Relaxed structures: P63/mcm Hf5Al3N(10-11) on Fm-3m Au(110)

1 cell of Hf5Al3N(10-11) on 6 of Au(110), with [1-210] along [001]; the film is strained by +2.4% and −2.5% in the plane and −0.1% along its normal. The learned potential PET-MAD placed the film on the substrate, for up to three pairs of terminations. DFT then relaxed up to 6 Å on each side of the interface, with the rest of the substrate held and the rest of the film rigid, and the same atoms of each slab alone.

The interface (18 Al, 48 Au, 30 Hf and 6 N atoms), relaxed in r2SCAN+rVV10:
102
Lattice="0 8.2232 0 -8.722 -4.1116 0 0 0 38.4" pbc="T T F"
Au -7.262 -2.059 7.352
Au -7.262 2.052 7.352
Au -4.355 2.052 7.352
Au -1.448 2.052 7.352
Au -4.355 6.164 7.352
Au -1.448 6.164 7.352
Au -8.717 -0.004 8.611
Au -5.81 -0.004 8.611
Au -2.903 -0.004 8.611
Au -8.717 4.108 8.611
Au -5.81 4.108 8.611
Au -2.903 4.108 8.611
Au -7.264 -2.057 10.195
Au -7.264 2.054 10.195
Au -4.357 2.054 10.195
Au -1.45 2.054 10.195
Au -4.357 6.166 10.195
Au -1.45 6.166 10.195
Au -8.72 -4.111 11.609
Au -8.72 0.001 11.609
Au -5.813 0.001 11.609
Au -2.906 0.001 11.609
Au -5.813 4.112 11.609
Au -2.906 4.112 11.609
Au -4.365 -2.022 13.017
Au -4.362 2.033 12.997
Au -7.297 -1.996 13.133
Au -1.445 6.169 13.123
Au -7.265 1.987 13.15
Au -1.386 2.069 13.151
Au -5.863 4.137 14.368
Au -2.886 0.093 14.463
Au -2.792 4.023 14.505
Au -8.721 4.104 14.543
Au -5.876 -0.091 14.695
Au -0.047 4.189 14.68
Au -4.211 6.003 15.749
Au -4.415 2.152 15.767
Au -7.73 -2.038 16.097
Au -1.441 6.45 16.121
Au -7.261 2.013 16.191
Au -1.572 2.046 17.109
Au -5.905 4.277 17.108
Au -3.356 -0.009 17.224
Au -0.322 4.544 17.688
Au -5.725 -1.094 17.837
Au -3.243 5.072 18.212
Hf -4.335 2.339 18.489
Au -7.945 3.457 18.729
Al -6.865 0.941 18.81
Hf -7.997 -1.829 19.172
Hf -1.855 0.258 19.416
Al -1.867 3.299 19.372
Al -5.581 4.934 19.547
Hf -4.66 -0.639 20.413
Hf -0.715 5.689 20.38
N -2.597 6.741 20.43
Hf -6.069 2.539 20.964
Al -8.407 4.229 21.181
Al -3.435 1.792 21.26
Hf -3.525 4.837 21.383
Al -7.266 0.061 21.521
Hf -0.782 2.619 21.761
Hf -6.407 -2.472 22.536
N -4.38 -1.551 22.474
Hf -2.323 -0.622 22.508
Hf -7.849 2.351 23.177
Al -1.464 4.947 23.221
Hf -5.271 0.293 23.55
Al -5.27 3.384 23.55
Al -0.307 0.834 23.929
Hf -2.647 2.491 23.897
Hf -4.028 5.752 24.55
N -6.099 -1.577 24.655
Hf -8.165 -0.676 24.763
Al -3.104 0.102 25.331
Hf -0.858 6.654 25.39
Al -6.958 1.684 25.744
Hf -6.952 4.782 25.751
Hf -4.348 2.635 26.12
Al -2.04 4.193 26.124
Hf -5.761 -0.68 26.735
N -7.803 -1.576 26.846
Hf -1.129 1.607 26.887
Hf -2.649 6.539 27.545
Al -4.939 4.976 27.695
Hf -8.66 0.284 27.909
Al -8.701 3.306 27.969
Al -3.771 0.82 28.215
Hf -6.072 2.405 28.354
Hf -7.469 -2.516 28.916
N -0.823 2.497 28.927
Hf -2.869 3.443 28.989
Hf -4.399 -1.372 29.873
Hf -1.661 0.547 29.933
Al -6.699 0.146 29.985
Al -1.661 5.813 30.134
Al -5.391 4.25 30.41
Hf -7.832 2.774 30.588
Hf -0.618 3.271 30.877
Hf -4.384 1.68 31.009
N -2.419 2.241 31.055

The strained slab of P63/mcm Hf5Al3N(10-11) alone (18 Al, 30 Hf and 6 N atoms), relaxed in r2SCAN+rVV10:
54
Lattice="0 8.2232 0 -8.722 -4.1116 0 0 0 25.6" pbc="T T F"
Al -6.929 0.69 6.819
Hf -4.205 2.242 6.769
Al -1.605 3.336 6.892
Al -5.295 4.919 7.13
Hf -7.647 -1.937 7.433
Hf -1.95 0.377 7.42
N -2.609 6.726 8.185
Hf -4.697 -0.688 8.324
Hf -0.674 5.746 8.278
Hf -6.207 2.722 8.607
Al -8.498 -4.006 9.075
Hf -3.442 4.815 9.178
Al -3.618 1.748 9.391
Al -7.275 0.085 9.497
Hf -0.913 2.635 9.48
N -4.356 -1.595 10.331
Hf -6.402 -2.484 10.422
Hf -2.339 -0.631 10.387
Al -1.37 4.977 11.035
Hf -7.735 2.412 11.053
Al -5.127 3.336 11.322
Hf -5.246 0.283 11.474
Al -0.266 0.826 11.763
Hf -2.5 2.505 11.852
Hf -4.01 5.753 12.426
N -6.081 -1.576 12.531
Hf -8.148 -0.675 12.639
Al -3.086 0.103 13.207
Hf -0.841 6.655 13.266
Al -6.94 1.685 13.62
Hf -6.935 4.783 13.627
Hf -4.33 2.636 13.996
Al -2.023 4.194 14
Hf -5.743 -0.679 14.611
N -7.785 -1.575 14.723
Hf -1.112 1.608 14.764
Hf -2.631 6.54 15.422
Al -4.922 4.977 15.571
Hf -8.643 0.285 15.785
Al -8.684 3.307 15.845
Al -3.753 0.821 16.091
Hf -6.054 2.406 16.23
Hf -7.451 -2.515 16.793
N -0.805 2.498 16.804
Hf -2.851 3.444 16.865
Hf -4.382 -1.371 17.75
Hf -1.643 0.548 17.809
Al -6.681 0.147 17.861
Al -1.643 5.814 18.01
Al -5.374 4.251 18.286
Hf -7.814 2.775 18.464
Hf -0.6 3.272 18.753
Hf -4.366 1.681 18.885
N -2.401 2.242 18.932

The interface (18 Al, 48 Au, 30 Hf and 6 N atoms), relaxed in r2SCAN+rVV10:
102
Lattice="0 8.2232 0 -8.722 -4.1116 0 0 0 38.4" pbc="T T F"
Au -7.262 -2.059 7.335
Au -7.262 2.052 7.335
Au -4.355 2.052 7.335
Au -1.448 2.052 7.335
Au -4.355 6.164 7.335
Au -1.448 6.164 7.335
Au -8.717 -0.004 8.594
Au -5.81 -0.004 8.594
Au -2.903 -0.004 8.594
Au -8.717 4.108 8.594
Au -5.81 4.108 8.594
Au -2.903 4.108 8.594
Au -7.264 -2.057 10.178
Au -7.264 2.054 10.178
Au -4.357 2.054 10.178
Au -1.45 2.054 10.178
Au -4.357 6.166 10.178
Au -1.45 6.166 10.178
Au -8.72 -4.111 11.592
Au -8.72 0.001 11.592
Au -5.813 0.001 11.592
Au -2.906 0.001 11.592
Au -5.813 4.112 11.592
Au -2.906 4.112 11.592
Au -1.41 6.195 13.005
Au -4.392 -2.071 13.062
Au -7.25 -2.044 13.116
Au -1.458 2.017 13.125
Au -7.23 2.092 13.054
Au -4.389 2.035 13.154
Au -2.92 -0.055 14.413
Au -8.676 -0.003 14.392
Au -2.908 4.037 14.451
Au -8.656 -3.941 14.64
Au -5.791 4.186 14.572
Au -5.783 -0.056 14.662
Au -1.221 6.11 15.766
Au -7.083 2.201 15.916
Au -4.14 6.038 15.98
Au -7.601 -1.697 16.247
Au -4.208 1.749 16.287
Au -1.539 3.089 16.676
Au -1.8 0.372 16.879
Al -3.742 3.855 17.625
Au -6.184 4.74 17.598
Au -5.319 -0.476 17.826
Au -8.361 0.736 17.894
Au -2.308 5.849 18.272
Hf -5.96 2.151 18.487
Au -0.075 7.638 18.676
Hf -8.029 -1.616 19.186
Hf -3.079 0.967 19.352
N -1.223 2.043 19.633
Hf -4.655 5.746 19.727
Al -6.986 4.188 20.23
Al -5.742 0.056 20.446
Hf -2.152 3.729 20.435
Hf -8.092 1.574 20.595
Al -2.1 6.781 20.56
Hf -0.908 0.906 21.49
N -2.988 1.797 21.478
Hf -4.99 2.652 21.549
Hf -6.4 -2.125 22.089
Al -0.008 3.5 22.224
Hf -3.811 -0.067 22.547
Al -3.788 5.124 22.456
Al -7.565 3.498 22.841
Hf -1.088 5.948 22.933
N -4.68 1.779 23.625
Hf -2.622 2.715 23.556
Hf -6.72 0.888 23.74
Hf -8.147 -2.328 24.349
Al -1.669 0.107 24.307
Al -5.53 -1.478 24.723
Hf -5.527 3.646 24.718
Al -0.656 4.224 25.133
Hf -2.905 5.899 25.079
Hf -4.312 0.89 25.702
N -6.383 1.784 25.807
Hf -8.45 2.686 25.915
Al -3.386 3.461 26.392
Hf -1.173 1.771 26.501
Hf -7.227 -0.11 26.868
Al -7.284 -3.131 27.072
Al -2.405 -0.637 27.321
Hf -4.621 5.783 27.395
Hf -6.021 2.68 27.846
N -8.11 1.747 27.926
Hf -1.471 4.939 27.964
Al -5.134 0.068 28.716
Hf -2.973 1.943 28.692
Hf -0.208 7.689 29.046
Al -0.253 2.551 29.08
Hf -6.413 -2.169 29.806
Al -4.303 4.23 29.838
Hf -7.725 0.92 29.899
Hf -3.001 -1.349 30.055
N -1.121 5.795 30.095
Al -6.722 3.394 30.808
Hf -1.776 3.986 30.906
Hf -4.577 1.575 31.01
Al -1.686 1.021 31.062

The strained slab of P63/mcm Hf5Al3N(10-11) alone (18 Al, 30 Hf and 6 N atoms), relaxed in r2SCAN+rVV10:
54
Lattice="0 8.2232 0 -8.722 -4.1116 0 0 0 25.6" pbc="T T F"
Hf -6.177 1.46 6.494
Al -4.366 3.507 6.694
Hf -8.011 -1.345 7.407
Hf -3.184 1.033 7.502
N -1.23 2.079 7.482
Hf -4.707 -2.058 7.59
Al -6.868 4.145 7.587
Al -2.147 6.73 8.355
Hf -2.14 3.717 8.474
Hf -8.137 1.819 8.567
Al -5.962 0.091 8.83
Hf -0.85 0.907 9.387
N -2.951 1.808 9.493
Hf -5.042 2.692 9.555
Hf -6.427 -2.446 9.976
Al -8.595 -0.611 10.112
Al -3.776 5.187 10.362
Hf -3.787 -0.041 10.545
Hf -1.112 5.92 10.848
Al -7.624 3.449 10.904
Hf -2.585 2.744 11.505
N -4.651 1.833 11.606
Hf -6.704 0.899 11.72
Hf -8.122 -2.313 12.302
Al -1.644 0.122 12.26
Al -5.505 -1.463 12.676
Hf -5.502 3.661 12.671
Hf -2.88 5.914 13.032
Al -0.631 4.239 13.086
Hf -4.287 0.905 13.655
N -6.359 1.798 13.759
Hf -8.425 2.7 13.867
Al -3.361 3.476 14.345
Hf -1.147 1.786 14.454
Hf -7.202 -0.096 14.82
Al -7.259 -3.116 15.025
Al -2.38 -0.622 15.274
Hf -4.596 5.797 15.348
Hf -5.996 2.694 15.799
N -8.085 1.761 15.879
Hf -1.446 4.954 15.917
Hf -2.948 1.958 16.645
Al -5.109 0.083 16.669
Al -0.228 2.565 17.033
Hf -0.183 7.704 16.998
Hf -6.388 -2.154 17.759
Al -4.278 4.245 17.791
Hf -7.7 0.935 17.852
Hf -2.976 -1.335 18.008
N -1.097 5.809 18.047
Al -6.697 3.408 18.761
Hf -1.751 4.001 18.858
Al -1.661 1.035 19.015
Hf -4.552 1.59 18.962

The interface (18 Al, 48 Au, 30 Hf and 6 N atoms), relaxed in r2SCAN+rVV10:
102
Lattice="0 8.2232 0 -8.722 -4.1116 0 0 0 38.4" pbc="T T F"
Au -7.262 -2.059 7.3
Au -7.262 2.052 7.3
Au -4.355 2.052 7.3
Au -1.448 2.052 7.3
Au -4.355 6.164 7.3
Au -1.448 6.164 7.3
Au -8.717 -0.004 8.559
Au -5.81 -0.004 8.559
Au -2.903 -0.004 8.559
Au -8.717 4.108 8.559
Au -5.81 4.108 8.559
Au -2.903 4.108 8.559
Au -7.264 -2.057 10.143
Au -7.264 2.054 10.143
Au -4.357 2.054 10.143
Au -1.45 2.054 10.143
Au -4.357 6.166 10.143
Au -1.45 6.166 10.143
Au -8.72 -4.111 11.557
Au -8.72 0.001 11.557
Au -5.813 0.001 11.557
Au -2.906 0.001 11.557
Au -5.813 4.112 11.557
Au -2.906 4.112 11.557
Au -1.449 2.055 12.876
Au -4.38 -2.048 13.011
Au -4.373 2.037 13.02
Au -7.309 -2.045 13.072
Au -7.246 2.04 13.1
Au -1.402 6.174 13.052
Au -2.912 4.169 14.404
Au -2.9 -0.081 14.462
Au -5.807 -0.037 14.528
Au -5.847 4.164 14.472
Au -8.676 0.076 14.585
Au -8.64 3.998 14.597
Au -1.44 1.999 15.522
Au -4.485 2.081 15.85
Au -7.255 -1.967 16.043
Au -4.243 6.179 15.976
Au -1.386 6.178 16.125
Au -7.224 1.931 16.291
Au -2.684 3.677 17.282
Au -3.211 0.175 17.403
Au -5.675 4.218 17.358
Au -8.676 0.113 17.92
Au -0.539 1.331 17.895
Au -5.645 -1.153 18.332
Hf -8.003 3.153 18.646
Hf -3.036 5.894 18.805
Hf -4.51 2.146 18.924
N -1.153 6.696 19.124
Al -6.915 0.73 19.558
Al -1.934 3.248 19.722
Al -5.6 4.724 19.888
Hf -7.899 -1.88 20.047
Hf -2.005 0.247 20.017
Hf -0.815 5.622 20.941
N -2.907 6.598 20.95
Hf -4.905 -0.748 21.089
Hf -6.295 2.554 21.484
Al -8.588 4.133 21.742
Al -3.695 1.693 21.842
Hf -3.689 4.714 21.942
Al -7.448 0.007 22.214
Hf -1.023 2.531 22.28
Hf -2.518 -0.735 23.027
Hf -6.616 -2.571 23.15
N -4.571 -1.683 23.069
Hf -8.004 2.33 23.79
Al -1.609 4.877 23.759
Hf -5.42 0.192 24.133
Al -5.423 3.292 24.138
Al -0.549 0.77 24.548
Hf -2.797 2.446 24.494
Hf -4.205 5.66 25.116
N -6.276 -1.67 25.221
Hf -8.343 -0.768 25.329
Al -3.281 0.009 25.897
Hf -1.034 6.565 25.934
Al -7.139 1.592 26.331
Hf -7.117 4.691 26.301
Hf -4.511 2.476 26.731
Al -2.224 4.114 26.704
Hf -5.928 -0.763 27.322
N -7.986 -1.681 27.401
Hf -1.318 1.511 27.402
Hf -2.816 6.517 28.108
Al -5.069 4.872 28.212
Hf -0.113 4.27 28.495
Al -0.149 7.359 28.498
Al -3.982 0.756 28.944
Hf -6.263 2.354 28.938
Hf -7.633 -2.57 29.457
N -1.008 2.378 29.535
Hf -2.905 3.41 29.475
Hf -4.527 -1.563 30.417
Al -6.761 0.063 30.408
Hf -1.655 0.558 30.427
Al -1.74 5.851 30.597
Al -5.36 4.083 30.931
Hf -7.964 2.83 31.095

The strained slab of P63/mcm Hf5Al3N(10-11) alone (18 Al, 30 Hf and 6 N atoms), relaxed in r2SCAN+rVV10:
54
Lattice="0 8.2232 0 -8.722 -4.1116 0 0 0 25.6" pbc="T T F"
N -1.256 6.904 6.64
Hf -8.001 3.255 6.747
Hf -3.006 5.842 6.843
Hf -4.476 2.149 7.155
Al -7.021 0.705 7.339
Al -1.902 3.291 7.516
Al -5.593 4.759 7.668
Hf -1.992 0.311 7.83
Hf -7.894 -1.937 7.877
Hf -4.897 -0.718 8.845
Hf -0.789 5.651 8.776
N -2.841 6.585 8.785
Hf -6.307 2.581 9.337
Al -8.629 4.129 9.555
Al -3.715 1.659 9.813
Hf -3.71 4.701 9.826
Al -7.456 0.003 10.052
Hf -1.028 2.535 10.09
N -4.569 -1.68 10.87
Hf -2.517 -0.743 10.863
Hf -6.625 -2.569 10.974
Hf -8.009 2.327 11.626
Al -1.591 4.866 11.58
Hf -5.418 0.189 11.976
Al -5.421 3.288 11.981
Hf -2.795 2.442 12.337
Al -0.546 0.767 12.391
Hf -4.203 5.656 12.96
N -6.274 -1.673 13.065
Hf -8.341 -0.772 13.173
Al -3.279 0.006 13.741
Hf -1.031 6.562 13.778
Hf -7.114 4.688 14.144
Al -7.137 1.589 14.175
Al -2.222 4.111 14.547
Hf -4.509 2.473 14.575
N -7.984 -1.684 15.245
Hf -5.926 -0.766 15.165
Hf -1.316 1.508 15.246
Hf -2.814 6.514 15.951
Al -5.067 4.869 16.055
Hf -0.111 4.267 16.339
Al -0.147 7.355 16.342
Al -3.98 0.752 16.788
Hf -6.26 2.35 16.782
Hf -7.631 -2.574 17.301
Hf -2.902 3.406 17.319
N -1.005 2.375 17.379
Hf -4.525 -1.567 18.261
Al -6.759 0.059 18.251
Hf -1.653 0.555 18.27
Al -1.738 5.848 18.441
Al -5.358 4.08 18.774
Hf -7.962 2.827 18.939
